Relaxed structures from a DFT study of an adlayer of OH on Pt(111)

They can include metastable forms and reference structures, such as a clean host or a free molecule. Learned potentials proposed many of the starting structures, and made any amorphous part.

A slab (H20O20Pt76), relaxed in rev-vdW-DF2 with the first 38 atoms held:
116
Lattice="12.1874 0 0 -6.0937 10.5546 0 0 0 22.5" pbc="T T F"
Pt 0 0 6
Pt 4.811 0.555 6
Pt 9.622 1.111 6
Pt 2.245 1.667 6
Pt 7.056 2.222 6
Pt -0.321 2.777 6
Pt 4.49 3.333 6
Pt 9.301 3.889 6
Pt 1.924 4.444 6
Pt 6.735 5 6
Pt -0.641 5.555 6
Pt 4.169 6.111 6
Pt -3.207 6.666 6
Pt 1.604 7.222 6
Pt 6.414 7.777 6
Pt -0.962 8.333 6
Pt 3.849 8.888 6
Pt -3.528 9.444 6
Pt 1.283 9.999 6
Pt 3.207 0.37 8.283
Pt 8.018 0.926 8.283
Pt 0.641 1.481 8.283
Pt 5.452 2.037 8.283
Pt 10.263 2.592 8.283
Pt 2.886 3.148 8.283
Pt 7.697 3.703 8.283
Pt 0.321 4.259 8.283
Pt 5.132 4.814 8.283
Pt -2.245 5.37 8.283
Pt 2.566 5.925 8.283
Pt 7.377 6.481 8.283
Pt 0 7.036 8.283
Pt 4.811 7.592 8.283
Pt -2.566 8.147 8.283
Pt 2.245 8.703 8.283
Pt -5.132 9.258 8.283
Pt -0.321 9.814 8.283
Pt 4.49 10.369 8.283
Pt 6.418 0.773 10.546
Pt 3.842 1.822 10.549
Pt 8.645 2.441 10.549
Pt 1.267 2.918 10.545
Pt -1.282 4.084 10.536
Pt -1.569 6.847 10.548
Pt 1.59 0.156 10.556
Pt 11.205 1.275 10.556
Pt 6.07 3.555 10.556
Pt 3.508 4.602 10.551
Pt 8.316 5.212 10.554
Pt 0.995 5.73 10.56
Pt 5.74 6.317 10.603
Pt 3.231 7.428 10.602
Pt -4.145 7.965 10.56
Pt 0.678 8.529 10.572
Pt 5.458 9.051 10.61
Pt -1.896 9.616 10.555
Pt 2.889 10.205 10.553
Pt 4.797 0.576 12.83
Pt 9.478 1.228 12.826
Pt 2.151 1.616 12.824
Pt 6.988 2.357 12.818
Pt -0.401 2.745 12.799
Pt 4.404 3.209 12.825
Pt 9.296 3.939 12.8
Pt 1.81 4.327 12.822
Pt 6.746 5.128 12.811
Pt -0.615 5.564 12.806
Pt -3.078 6.682 12.822
Pt 1.648 7.185 12.816
Pt -0.913 8.346 12.83
Pt -3.419 9.495 12.841
Pt 1.158 10.091 12.826
Pt 5.981 10.551 12.833
Pt 4.063 5.793 12.902
Pt 6.713 7.902 12.919
Pt 3.596 9.127 12.932
O 4.795 7.59 13.514
H 4.768 7.611 14.531
O 12.039 0.095 14.813
O 4.876 0.474 14.816
O 9.434 1.261 14.779
O 2.217 1.62 14.801
O 6.973 2.432 14.796
O -0.44 2.772 14.8
O 4.41 3.201 14.831
O 9.297 3.988 14.8
O 1.719 4.252 14.766
O 6.718 5.16 14.757
O -0.515 5.598 14.753
O -2.998 6.625 14.794
O 1.643 7.111 14.794
O -0.935 8.293 14.78
O 1.235 10.173 14.806
O 3.934 5.77 14.895
O 6.787 7.818 14.909
O 3.654 9.16 14.941
O -3.475 9.566 14.855
H 8.564 0.822 15.019
H 3.057 2.115 15.038
H 7.691 3.077 15.043
H 0.911 3.68 14.986
H -2.869 5.65 15.02
H 6.901 6.106 15.04
H 0.271 6.199 14.975
H 2.414 6.513 15.048
H -1.681 7.662 15.023
H -0.32 1.807 15.053
H 5.337 2.904 15.074
H 10.132 3.502 15.061
H 4.112 4.812 15.141
H -1.847 10.295 15.057
H 5.073 10.259 15.095
H 0.299 10.436 15.073
H -3.833 10.482 15.057
H -4.657 8.451 15.154
H 2.706 9.216 15.228

A slab (H20O20Pt76), relaxed in rev-vdW-DF2 with the first 38 atoms held:
116
Lattice="12.1874 0 0 -6.0937 10.5546 0 0 0 22.5" pbc="T T F"
Pt 0 0 6
Pt 4.811 0.555 6
Pt 9.622 1.111 6
Pt 2.245 1.667 6
Pt 7.056 2.222 6
Pt -0.321 2.777 6
Pt 4.49 3.333 6
Pt 9.301 3.889 6
Pt 1.924 4.444 6
Pt 6.735 5 6
Pt -0.641 5.555 6
Pt 4.169 6.111 6
Pt -3.207 6.666 6
Pt 1.604 7.222 6
Pt 6.414 7.777 6
Pt -0.962 8.333 6
Pt 3.849 8.888 6
Pt -3.528 9.444 6
Pt 1.283 9.999 6
Pt 3.207 0.37 8.283
Pt 8.018 0.926 8.283
Pt 0.641 1.481 8.283
Pt 5.452 2.037 8.283
Pt 10.263 2.592 8.283
Pt 2.886 3.148 8.283
Pt 7.697 3.703 8.283
Pt 0.321 4.259 8.283
Pt 5.132 4.814 8.283
Pt -2.245 5.37 8.283
Pt 2.566 5.925 8.283
Pt 7.377 6.481 8.283
Pt 0 7.036 8.283
Pt 4.811 7.592 8.283
Pt -2.566 8.147 8.283
Pt 2.245 8.703 8.283
Pt -5.132 9.258 8.283
Pt -0.321 9.814 8.283
Pt 4.49 10.369 8.283
Pt 6.424 0.77 10.549
Pt 3.844 1.83 10.539
Pt 1.274 2.915 10.543
Pt -1.275 4.083 10.533
Pt -1.565 6.847 10.545
Pt 0.682 8.52 10.548
Pt 1.591 0.149 10.557
Pt 11.204 1.277 10.555
Pt 8.644 2.451 10.551
Pt 6.07 3.553 10.552
Pt 3.515 4.609 10.552
Pt 8.32 5.212 10.556
Pt 1.005 5.729 10.556
Pt 5.742 6.316 10.609
Pt 3.238 7.436 10.605
Pt -4.146 7.959 10.556
Pt 5.456 9.051 10.611
Pt -1.892 9.625 10.572
Pt 2.88 10.219 10.575
Pt 4.806 0.554 12.822
Pt 9.489 1.219 12.845
Pt 2.167 1.61 12.819
Pt 7.011 2.345 12.829
Pt -0.381 2.737 12.791
Pt 4.423 3.202 12.818
Pt 9.316 3.932 12.802
Pt 1.829 4.323 12.818
Pt 6.757 5.107 12.811
Pt -0.598 5.561 12.794
Pt -3.066 6.678 12.818
Pt 1.668 7.182 12.807
Pt -0.903 8.342 12.812
Pt -3.42 9.492 12.835
Pt 5.998 10.548 12.83
Pt 4.076 5.787 12.918
Pt 6.716 7.874 12.919
Pt 3.614 9.128 12.944
Pt 1.18 10.101 12.851
O 4.801 7.587 13.538
H 4.817 7.574 14.553
O -0.494 5.59 14.739
O 12.047 0.091 14.804
O 4.847 0.575 14.771
O 9.443 1.313 14.798
O 2.245 1.577 14.794
O 7.002 2.414 14.844
O -0.396 2.757 14.794
O 4.388 3.196 14.826
O 9.396 4.011 14.783
O 1.735 4.247 14.761
O 6.759 5.094 14.774
O -2.967 6.635 14.788
O 1.638 7.112 14.793
O -0.889 8.288 14.766
O -3.475 9.507 14.805
O 3.94 5.776 14.912
O 6.798 7.781 14.908
O 3.673 9.241 14.937
O 1.149 9.996 14.88
H 5.76 0.252 15.036
H 8.516 1.619 15.036
H -0.287 1.788 15.045
H 3.053 2.124 15.03
H -1.948 3.529 15.031
H 0.935 3.662 14.98
H -2.804 5.665 15.014
H 0.304 6.178 14.96
H -1.666 7.709 15.035
H 5.256 2.777 15.082
H 7.267 3.346 15.067
H 6.962 6.028 15.07
H 2.422 6.542 15.061
H 0.71 9.132 15.091
H 5.08 10.232 15.077
H -3.581 10.477 15.053
H 4.119 4.823 15.165
H -4.681 8.456 15.15
H 2.766 9.59 15.183

A slab (H20O20Pt76), relaxed in rev-vdW-DF2 with the first 38 atoms held:
116
Lattice="12.1874 0 0 -6.0937 10.5546 0 0 0 22.5" pbc="T T F"
Pt 0 0 6
Pt 4.811 0.555 6
Pt 9.622 1.111 6
Pt 2.245 1.667 6
Pt 7.056 2.222 6
Pt -0.321 2.777 6
Pt 4.49 3.333 6
Pt 9.301 3.889 6
Pt 1.924 4.444 6
Pt 6.735 5 6
Pt -0.641 5.555 6
Pt 4.169 6.111 6
Pt -3.207 6.666 6
Pt 1.604 7.222 6
Pt 6.414 7.777 6
Pt -0.962 8.333 6
Pt 3.849 8.888 6
Pt -3.528 9.444 6
Pt 1.283 9.999 6
Pt 3.207 0.37 8.283
Pt 8.018 0.926 8.283
Pt 0.641 1.481 8.283
Pt 5.452 2.037 8.283
Pt 10.263 2.592 8.283
Pt 2.886 3.148 8.283
Pt 7.697 3.703 8.283
Pt 0.321 4.259 8.283
Pt 5.132 4.814 8.283
Pt -2.245 5.37 8.283
Pt 2.566 5.925 8.283
Pt 7.377 6.481 8.283
Pt 0 7.036 8.283
Pt 4.811 7.592 8.283
Pt -2.566 8.147 8.283
Pt 2.245 8.703 8.283
Pt -5.132 9.258 8.283
Pt -0.321 9.814 8.283
Pt 4.49 10.369 8.283
Pt 6.442 0.718 10.546
Pt 11.22 1.309 10.548
Pt 8.675 2.4 10.55
Pt 6.112 3.506 10.549
Pt -1.27 4.093 10.546
Pt 8.348 5.187 10.547
Pt 3.208 7.403 10.543
Pt -1.93 9.63 10.542
Pt 1.599 0.218 10.551
Pt 3.866 1.853 10.55
Pt 1.291 2.99 10.562
Pt 3.523 4.644 10.588
Pt 0.962 5.765 10.588
Pt 5.762 6.282 10.582
Pt -1.62 6.87 10.557
Pt -4.2 7.979 10.575
Pt 0.647 8.501 10.582
Pt 5.439 9.072 10.585
Pt 2.9 10.158 10.593
Pt 0.046 0.194 12.823
Pt 4.742 0.511 12.8
Pt 9.6 1.227 12.844
Pt 2.255 1.784 12.816
Pt 7.026 2.153 12.826
Pt -0.315 2.892 12.833
Pt 4.55 3.237 12.821
Pt 9.257 3.855 12.824
Pt 6.78 4.934 12.82
Pt -0.834 5.551 12.841
Pt -3.344 6.662 12.836
Pt -1.211 8.338 12.834
Pt -3.661 9.483 12.821
Pt 1.219 9.934 12.833
Pt 1.919 4.549 12.865
Pt 4.323 5.862 12.942
Pt 6.334 7.816 12.85
Pt 1.179 7.207 12.984
Pt 3.995 9.233 12.954
O 3.136 7.455 13.489
H 3.109 7.418 14.505
O 0.088 0.169 14.837
O 4.799 0.479 14.769
O 9.498 1.138 14.801
O 2.337 1.781 14.764
O 7.012 2.223 14.804
O -0.351 2.829 14.83
O 4.554 3.27 14.83
O 9.26 3.777 14.796
O 1.818 4.453 14.844
O 6.851 4.973 14.771
O -0.891 5.595 14.83
O -3.311 6.596 14.818
O 6.3 7.761 14.793
O -1.221 8.361 14.797
O -3.578 9.582 14.797
O 1.223 9.953 14.829
O 4.349 5.888 14.936
O 4.08 9.243 14.908
H 3.915 0.091 15.031
H 8.707 0.563 15.018
H 3.11 2.373 15.013
H 7.641 5.566 15.007
H -2.421 6.168 15.035
O 1.225 7.183 15.02
H 0.027 1.137 15.087
H 5.43 2.843 15.072
H 7.793 2.796 15.051
H 0.368 3.47 15.095
H 10.17 3.453 15.059
H -0.197 6.265 15.11
H 5.669 7.026 15.06
H -2.174 8.43 15.068
H 4.87 9.843 15.121
H -4.472 9.928 15.085
H 0.333 10.334 15.07
H 4.515 4.926 15.172
H 1.906 5.364 15.208
H 1.082 8.139 15.261

A slab (H20O20Pt76), relaxed in rev-vdW-DF2 with the first 38 atoms held:
116
Lattice="12.1874 0 0 -6.0937 10.5546 0 0 0 22.5" pbc="T T F"
Pt 0 0 6
Pt 4.811 0.555 6
Pt 9.622 1.111 6
Pt 2.245 1.667 6
Pt 7.056 2.222 6
Pt -0.321 2.777 6
Pt 4.49 3.333 6
Pt 9.301 3.889 6
Pt 1.924 4.444 6
Pt 6.735 5 6
Pt -0.641 5.555 6
Pt 4.169 6.111 6
Pt -3.207 6.666 6
Pt 1.604 7.222 6
Pt 6.414 7.777 6
Pt -0.962 8.333 6
Pt 3.849 8.888 6
Pt -3.528 9.444 6
Pt 1.283 9.999 6
Pt 3.207 0.37 8.283
Pt 8.018 0.926 8.283
Pt 0.641 1.481 8.283
Pt 5.452 2.037 8.283
Pt 10.263 2.592 8.283
Pt 2.886 3.148 8.283
Pt 7.697 3.703 8.283
Pt 0.321 4.259 8.283
Pt 5.132 4.814 8.283
Pt -2.245 5.37 8.283
Pt 2.566 5.925 8.283
Pt 7.377 6.481 8.283
Pt 0 7.036 8.283
Pt 4.811 7.592 8.283
Pt -2.566 8.147 8.283
Pt 2.245 8.703 8.283
Pt -5.132 9.258 8.283
Pt -0.321 9.814 8.283
Pt 4.49 10.369 8.283
Pt 6.427 0.764 10.544
Pt 3.846 1.832 10.549
Pt 8.658 2.423 10.545
Pt -1.278 4.082 10.544
Pt -1.587 6.853 10.543
Pt -1.898 9.626 10.542
Pt 2.896 10.184 10.548
Pt 1.614 0.163 10.572
Pt 11.216 1.271 10.558
Pt 1.261 2.929 10.561
Pt 6.077 3.542 10.557
Pt 3.5 4.598 10.565
Pt 8.319 5.199 10.555
Pt 0.982 5.75 10.559
Pt 5.746 6.308 10.591
Pt 3.226 7.402 10.595
Pt -4.146 7.961 10.56
Pt 0.665 8.527 10.559
Pt 5.465 9.055 10.596
Pt 4.802 0.541 12.813
Pt 9.507 1.196 12.82
Pt 7.004 2.3 12.816
Pt -0.358 2.718 12.813
Pt 4.433 3.202 12.831
Pt 9.298 3.903 12.794
Pt 1.886 4.332 12.838
Pt 6.744 5.081 12.811
Pt -0.582 5.492 12.8
Pt -3.075 6.638 12.815
Pt 1.692 7.21 12.82
Pt -0.878 8.275 12.818
Pt 1.188 10.052 12.817
Pt 6.082 10.52 12.846
Pt 2.194 1.592 12.859
Pt 4.094 5.828 12.904
Pt 6.673 7.838 12.894
Pt 3.705 9.129 12.909
Pt -3.405 9.43 12.855
O 4.793 7.596 13.437
O 4.868 0.491 14.797
O 9.44 1.165 14.77
O 2.243 1.689 14.849
O 6.998 2.381 14.79
O -0.487 2.736 14.787
O 4.475 3.187 14.834
O 9.283 3.918 14.794
O 1.771 4.359 14.811
O 6.702 5.148 14.752
O -0.538 5.585 14.768
O -3.073 6.533 14.763
O 1.712 7.345 14.763
O -0.925 8.193 14.791
O 1.232 10.043 14.814
O 12.123 0.075 14.871
O 4.096 5.754 14.87
O 6.734 7.772 14.908
O -3.305 9.357 14.878
H 8.637 0.614 15.014
H 7.771 2.965 15.035
H 10.138 3.454 15.043
H 0.329 5.137 15.03
H -2.921 5.559 14.991
H 6.768 6.128 15.011
H -0.734 7.227 15.007
H 1.467 8.29 14.991
H -0.405 1.774 15.051
H 3.173 1.982 15.064
H 5.412 2.9 15.06
H 1.716 3.395 15.068
H 4.199 4.776 15.095
H -4.604 8.236 15.144
H -2.574 8.692 15.052
O 3.88 9.166 15.138
H 0.316 10.37 15.065
H -2.033 10.519 15.06
H 4.751 9.682 15.239
H -5.238 10.512 15.194
H 4.104 8.224 15.326

A slab (H21O21Pt76), relaxed in rev-vdW-DF2 with the first 38 atoms held:
118
Lattice="12.1874 0 0 -6.0937 10.5546 0 0 0 22.5" pbc="T T F"
Pt 0 0 6
Pt 4.811 0.555 6
Pt 9.622 1.111 6
Pt 2.245 1.667 6
Pt 7.056 2.222 6
Pt -0.321 2.777 6
Pt 4.49 3.333 6
Pt 9.301 3.889 6
Pt 1.924 4.444 6
Pt 6.735 5 6
Pt -0.641 5.555 6
Pt 4.169 6.111 6
Pt -3.207 6.666 6
Pt 1.604 7.222 6
Pt 6.414 7.777 6
Pt -0.962 8.333 6
Pt 3.849 8.888 6
Pt -3.528 9.444 6
Pt 1.283 9.999 6
Pt 3.207 0.37 8.283
Pt 8.018 0.926 8.283
Pt 0.641 1.481 8.283
Pt 5.452 2.037 8.283
Pt 10.263 2.592 8.283
Pt 2.886 3.148 8.283
Pt 7.697 3.703 8.283
Pt 0.321 4.259 8.283
Pt 5.132 4.814 8.283
Pt -2.245 5.37 8.283
Pt 2.566 5.925 8.283
Pt 7.377 6.481 8.283
Pt 0 7.036 8.283
Pt 4.811 7.592 8.283
Pt -2.566 8.147 8.283
Pt 2.245 8.703 8.283
Pt -5.132 9.258 8.283
Pt -0.321 9.814 8.283
Pt 4.49 10.369 8.283
Pt 1.631 0.178 10.535
Pt 3.867 1.853 10.523
Pt 1.259 2.917 10.534
Pt 6.081 3.575 10.534
Pt -1.294 4.066 10.528
Pt 3.503 4.629 10.537
Pt 8.319 5.228 10.544
Pt 0.975 5.716 10.542
Pt -1.562 6.851 10.549
Pt 6.437 0.775 10.557
Pt 11.197 1.261 10.56
Pt 8.648 2.434 10.551
Pt 5.733 6.353 10.595
Pt 3.209 7.426 10.624
Pt -4.142 7.984 10.561
Pt 0.706 8.528 10.611
Pt -1.864 9.624 10.554
Pt 5.45 9.074 10.651
Pt 2.904 10.181 10.658
Pt 0.196 0.044 12.833
Pt 4.749 0.655 12.831
Pt 2.265 1.697 12.808
Pt 6.954 2.427 12.825
Pt -0.435 2.685 12.795
Pt 4.445 3.306 12.801
Pt 9.243 3.966 12.804
Pt 1.781 4.294 12.816
Pt 6.725 5.166 12.785
Pt -0.704 5.461 12.808
Pt -3.067 6.708 12.819
Pt -0.875 8.369 12.81
Pt -3.368 9.479 12.84
Pt 9.414 1.295 12.877
Pt 4.02 5.863 12.878
Pt 1.51 6.932 12.892
Pt 6.732 7.898 12.947
Pt 1.075 10.281 12.949
Pt 4.067 9.471 13.133
O 4.784 7.6 13.579
O 2.215 8.703 13.585
H 4.798 7.448 14.58
H 2.064 8.637 14.59
O 6.678 5.185 14.736
O 0.288 0.172 14.848
O 4.731 0.588 14.816
O 2.346 1.773 14.759
O 6.932 2.535 14.814
O -0.446 2.716 14.797
O 4.45 3.312 14.813
O 9.228 4.023 14.809
O 1.703 4.155 14.765
O -0.648 5.465 14.759
O -2.97 6.659 14.793
O -0.887 8.32 14.757
O 9.37 1.326 14.883
O 3.898 5.807 14.885
O 1.497 6.828 14.913
O 6.831 7.79 14.946
O -3.415 9.56 14.864
O 1.076 10.399 14.934
H 3.182 2.298 14.987
H 7.622 3.22 15.043
H 0.855 3.624 14.966
H -2.871 5.682 15.023
H 0.187 5.993 15.019
H 6.873 6.13 15.026
H -1.605 7.665 15.008
H -2.094 10.48 15.039
H 8.411 1.144 15.099
H -0.2 1.772 15.052
H 5.383 3.008 15.052
H 10.032 3.508 15.087
H 4.164 4.859 15.114
H 2.319 6.285 15.129
O 4.14 9.483 15.145
H -4.182 10.177 15.059
H 6.215 0.087 15.156
H -4.492 8.227 15.182
H 5.677 10.09 15.179
H 3.781 10.411 15.324

A slab (H21O21Pt76), relaxed in rev-vdW-DF2 with the first 38 atoms held:
118
Lattice="12.1874 0 0 -6.0937 10.5546 0 0 0 22.5" pbc="T T F"
Pt 0 0 6
Pt 4.811 0.555 6
Pt 9.622 1.111 6
Pt 2.245 1.667 6
Pt 7.056 2.222 6
Pt -0.321 2.777 6
Pt 4.49 3.333 6
Pt 9.301 3.889 6
Pt 1.924 4.444 6
Pt 6.735 5 6
Pt -0.641 5.555 6
Pt 4.169 6.111 6
Pt -3.207 6.666 6
Pt 1.604 7.222 6
Pt 6.414 7.777 6
Pt -0.962 8.333 6
Pt 3.849 8.888 6
Pt -3.528 9.444 6
Pt 1.283 9.999 6
Pt 3.207 0.37 8.283
Pt 8.018 0.926 8.283
Pt 0.641 1.481 8.283
Pt 5.452 2.037 8.283
Pt 10.263 2.592 8.283
Pt 2.886 3.148 8.283
Pt 7.697 3.703 8.283
Pt 0.321 4.259 8.283
Pt 5.132 4.814 8.283
Pt -2.245 5.37 8.283
Pt 2.566 5.925 8.283
Pt 7.377 6.481 8.283
Pt 0 7.036 8.283
Pt 4.811 7.592 8.283
Pt -2.566 8.147 8.283
Pt 2.245 8.703 8.283
Pt -5.132 9.258 8.283
Pt -0.321 9.814 8.283
Pt 4.49 10.369 8.283
Pt 1.634 0.171 10.545
Pt 3.867 1.852 10.524
Pt 1.261 2.914 10.537
Pt 6.08 3.572 10.537
Pt -1.29 4.074 10.527
Pt 3.502 4.627 10.538
Pt 8.316 5.222 10.54
Pt 0.975 5.721 10.544
Pt -1.861 9.629 10.544
Pt 6.443 0.773 10.555
Pt 11.204 1.264 10.559
Pt 8.653 2.427 10.552
Pt 5.732 6.349 10.594
Pt -1.568 6.858 10.55
Pt 3.211 7.423 10.622
Pt -4.144 7.979 10.555
Pt 0.707 8.532 10.618
Pt 2.914 10.178 10.646
Pt 5.458 9.078 10.661
Pt 4.755 0.641 12.823
Pt 2.272 1.675 12.812
Pt 6.952 2.414 12.822
Pt -0.428 2.691 12.791
Pt 4.44 3.291 12.807
Pt 9.241 3.957 12.791
Pt 1.787 4.281 12.823
Pt 6.72 5.16 12.786
Pt -0.705 5.453 12.816
Pt -3.078 6.687 12.814
Pt -0.843 8.328 12.816
Pt -3.347 9.457 12.837
Pt 0.21 0.038 12.864
Pt 9.424 1.288 12.875
Pt 4.029 5.846 12.886
Pt 1.524 6.906 12.908
Pt 6.733 7.907 12.937
Pt 1.079 10.27 12.946
Pt 4.065 9.472 13.117
O 4.784 7.593 13.545
O 2.212 8.687 13.577
H 4.803 7.528 14.557
H 2.058 8.649 14.582
O 6.68 5.195 14.738
O 4.776 0.628 14.811
O 9.395 1.335 14.829
O 2.342 1.704 14.778
O 6.943 2.522 14.799
O -0.484 2.77 14.795
O 4.44 3.302 14.821
O 9.233 3.983 14.8
O 1.72 4.146 14.775
O -0.669 5.532 14.791
O -3.07 6.589 14.768
O -0.93 8.284 14.799
O 0.181 0.223 14.889
O 3.924 5.796 14.891
O 1.539 6.803 14.926
O 6.809 7.838 14.929
O -3.29 9.424 14.87
O 1.125 10.382 14.94
H 3.142 2.269 15.018
H 7.704 3.126 15.037
H 0.875 3.617 14.976
H -2.968 5.605 14.989
H 0.265 5.837 15.038
H 6.885 6.135 15.025
H -1.008 7.32 15.03
H -2.498 8.825 15.046
H 3.956 0.116 15.065
H 8.552 0.849 15.097
H -0.331 1.812 15.061
H 5.371 3.004 15.064
H 10.088 3.534 15.061
H 4.162 4.838 15.116
H 2.388 6.291 15.128
O 4.089 9.428 15.1
H 6.286 0.109 15.183
H 1.12 0.304 15.177
H -4.586 8.406 15.166
H 4.92 9.927 15.34

A slab (H21O21Pt76), relaxed in rev-vdW-DF2 with the first 38 atoms held:
118
Lattice="12.1874 0 0 -6.0937 10.5546 0 0 0 22.5" pbc="T T F"
Pt 0 0 6
Pt 4.811 0.555 6
Pt 9.622 1.111 6
Pt 2.245 1.667 6
Pt 7.056 2.222 6
Pt -0.321 2.777 6
Pt 4.49 3.333 6
Pt 9.301 3.889 6
Pt 1.924 4.444 6
Pt 6.735 5 6
Pt -0.641 5.555 6
Pt 4.169 6.111 6
Pt -3.207 6.666 6
Pt 1.604 7.222 6
Pt 6.414 7.777 6
Pt -0.962 8.333 6
Pt 3.849 8.888 6
Pt -3.528 9.444 6
Pt 1.283 9.999 6
Pt 3.207 0.37 8.283
Pt 8.018 0.926 8.283
Pt 0.641 1.481 8.283
Pt 5.452 2.037 8.283
Pt 10.263 2.592 8.283
Pt 2.886 3.148 8.283
Pt 7.697 3.703 8.283
Pt 0.321 4.259 8.283
Pt 5.132 4.814 8.283
Pt -2.245 5.37 8.283
Pt 2.566 5.925 8.283
Pt 7.377 6.481 8.283
Pt 0 7.036 8.283
Pt 4.811 7.592 8.283
Pt -2.566 8.147 8.283
Pt 2.245 8.703 8.283
Pt -5.132 9.258 8.283
Pt -0.321 9.814 8.283
Pt 4.49 10.369 8.283
Pt 1.589 0.214 10.538
Pt 6.419 0.714 10.534
Pt 11.213 1.298 10.54
Pt 3.837 1.87 10.549
Pt 8.681 2.391 10.542
Pt 6.118 3.501 10.533
Pt -4.193 7.967 10.533
Pt -1.946 9.637 10.541
Pt 1.265 3.007 10.609
Pt -1.249 4.113 10.608
Pt 3.552 4.648 10.589
Pt 8.375 5.18 10.551
Pt 0.989 5.753 10.649
Pt 5.783 6.276 10.572
Pt -1.605 6.867 10.579
Pt 3.208 7.392 10.563
Pt 0.639 8.481 10.585
Pt 5.433 9.06 10.553
Pt 2.877 10.137 10.563
Pt 4.749 0.515 12.801
Pt 9.51 1.073 12.818
Pt 2.244 1.706 12.813
Pt 7.035 2.125 12.797
Pt 4.587 3.189 12.829
Pt 9.309 3.779 12.807
Pt 6.84 4.878 12.807
Pt -3.43 6.745 12.84
Pt 6.302 7.804 12.818
Pt -3.623 9.494 12.825
Pt 1.182 9.908 12.827
Pt 6.084 10.522 12.801
Pt -0.403 2.517 12.907
Pt -1.186 8.403 12.866
Pt 3.869 9.084 12.943
Pt 2.22 4.546 12.97
Pt -1.068 5.73 13
Pt 4.454 5.863 12.981
Pt 1.132 7.081 13.029
O 0.294 4.298 13.546
O 3.074 7.311 13.544
H 0.264 4.223 14.563
H 2.973 7.344 14.562
O 0.026 0.013 14.823
O 4.755 0.565 14.767
O 9.424 0.995 14.772
O 2.326 1.692 14.793
O 7.085 2.183 14.782
O 4.703 3.146 14.781
O 9.27 3.706 14.78
O 6.872 4.891 14.793
O -3.471 6.691 14.846
O 6.297 7.822 14.78
O -1.2 8.532 14.825
O 1.196 9.958 14.833
O -0.535 2.516 14.905
O 3.976 9.151 14.9
O -3.687 9.416 14.85
H 8.606 0.447 14.996
H 3.864 0.963 15.023
H 5.627 2.778 14.992
H 7.851 2.797 15.004
O 2.293 4.371 14.963
H 7.603 5.557 15.029
O -1.077 5.776 15.017
O 4.518 5.875 15.009
H -2.072 8.978 15.046
H 2.4 2.657 15.063
H 10.09 3.196 15.059
H -2.546 6.381 15.126
O 1.177 7.23 15.052
H 5.547 7.23 15.078
H -3.966 8.483 15.059
H 4.831 9.66 15.095
H -5.157 10.214 15.061
H 0.337 10.375 15.097
H -0.29 1.572 15.154
H 5.34 5.313 15.179
H 1.02 8.2 15.22
H 3.116 4.854 15.252
H -0.343 6.416 15.261

A slab (H21O21Pt76), relaxed in rev-vdW-DF2 with the first 38 atoms held:
118
Lattice="12.1874 0 0 -6.0937 10.5546 0 0 0 22.5" pbc="T T F"
Pt 0 0 6
Pt 4.811 0.555 6
Pt 9.622 1.111 6
Pt 2.245 1.667 6
Pt 7.056 2.222 6
Pt -0.321 2.777 6
Pt 4.49 3.333 6
Pt 9.301 3.889 6
Pt 1.924 4.444 6
Pt 6.735 5 6
Pt -0.641 5.555 6
Pt 4.169 6.111 6
Pt -3.207 6.666 6
Pt 1.604 7.222 6
Pt 6.414 7.777 6
Pt -0.962 8.333 6
Pt 3.849 8.888 6
Pt -3.528 9.444 6
Pt 1.283 9.999 6
Pt 3.207 0.37 8.283
Pt 8.018 0.926 8.283
Pt 0.641 1.481 8.283
Pt 5.452 2.037 8.283
Pt 10.263 2.592 8.283
Pt 2.886 3.148 8.283
Pt 7.697 3.703 8.283
Pt 0.321 4.259 8.283
Pt 5.132 4.814 8.283
Pt -2.245 5.37 8.283
Pt 2.566 5.925 8.283
Pt 7.377 6.481 8.283
Pt 0 7.036 8.283
Pt 4.811 7.592 8.283
Pt -2.566 8.147 8.283
Pt 2.245 8.703 8.283
Pt -5.132 9.258 8.283
Pt -0.321 9.814 8.283
Pt 4.49 10.369 8.283
Pt 6.091 3.503 10.548
Pt 8.344 5.149 10.546
Pt -1.639 6.872 10.543
Pt 3.199 7.418 10.533
Pt -4.196 7.973 10.543
Pt -1.949 9.662 10.545
Pt 1.584 0.22 10.562
Pt 6.415 0.736 10.561
Pt 11.231 1.294 10.553
Pt 3.833 1.881 10.562
Pt 8.678 2.339 10.61
Pt 1.26 3.003 10.579
Pt -1.28 4.065 10.59
Pt 3.509 4.666 10.565
Pt 0.941 5.779 10.581
Pt 5.765 6.291 10.564
Pt 0.626 8.516 10.567
Pt 5.439 9.082 10.581
Pt 2.904 10.156 10.66
Pt 2.248 1.867 12.846
Pt 4.431 3.398 12.849
Pt 9.144 3.842 12.803
Pt 6.686 4.959 12.825
Pt -0.955 5.643 12.846
Pt -3.413 6.644 12.816
Pt 6.375 7.814 12.829
Pt -1.309 8.355 12.821
Pt -3.711 9.502 12.829
Pt 0.894 9.937 12.848
Pt 0.157 0.244 12.927
Pt 4.572 0.579 12.853
Pt 6.774 2.219 12.883
Pt 2.008 4.705 12.87
Pt 4.307 6.084 12.916
Pt 9.007 0.97 13.022
Pt -0.091 3.211 12.959
Pt 1.096 7.215 12.964
Pt 4.222 9.274 12.986
O 10.871 1.623 13.507
O 3.011 7.669 13.451
H 10.978 1.548 14.513
H 3.006 7.614 14.463
O 4.654 0.534 14.833
O 2.285 1.827 14.823
O 9.215 3.735 14.771
O 6.77 4.989 14.78
O -1.001 5.7 14.84
O -3.408 6.599 14.801
O 6.386 7.79 14.793
O -1.32 8.365 14.78
O -3.634 9.428 14.834
O 0.161 0.223 14.942
O 6.803 2.297 14.867
O -0.166 3.219 14.933
O 4.421 3.424 14.859
O 1.949 4.655 14.872
O 4.34 6.09 14.909
O 0.938 9.859 14.875
O 9.016 0.911 14.98
H 7.585 5.554 15.001
H -2.481 6.278 15.042
O 1.137 7.207 15.005
H -2.274 8.608 15.011
O 4.191 9.212 14.95
H 3.745 0.279 15.128
H 2.999 2.483 15.087
H 7.613 2.815 15.112
H 5.296 2.999 15.111
H -2.032 3.807 15.076
H 4.43 5.118 15.146
H -0.257 6.323 15.114
H 5.701 7.112 15.08
H -4.44 8.929 15.126
H 0.031 10.196 15.123
H 8.214 0.327 15.199
H 0.92 0.803 15.216
H 0.605 3.823 15.182
H 1.948 5.59 15.191
H 0.961 8.171 15.224
H 4.954 9.77 15.27
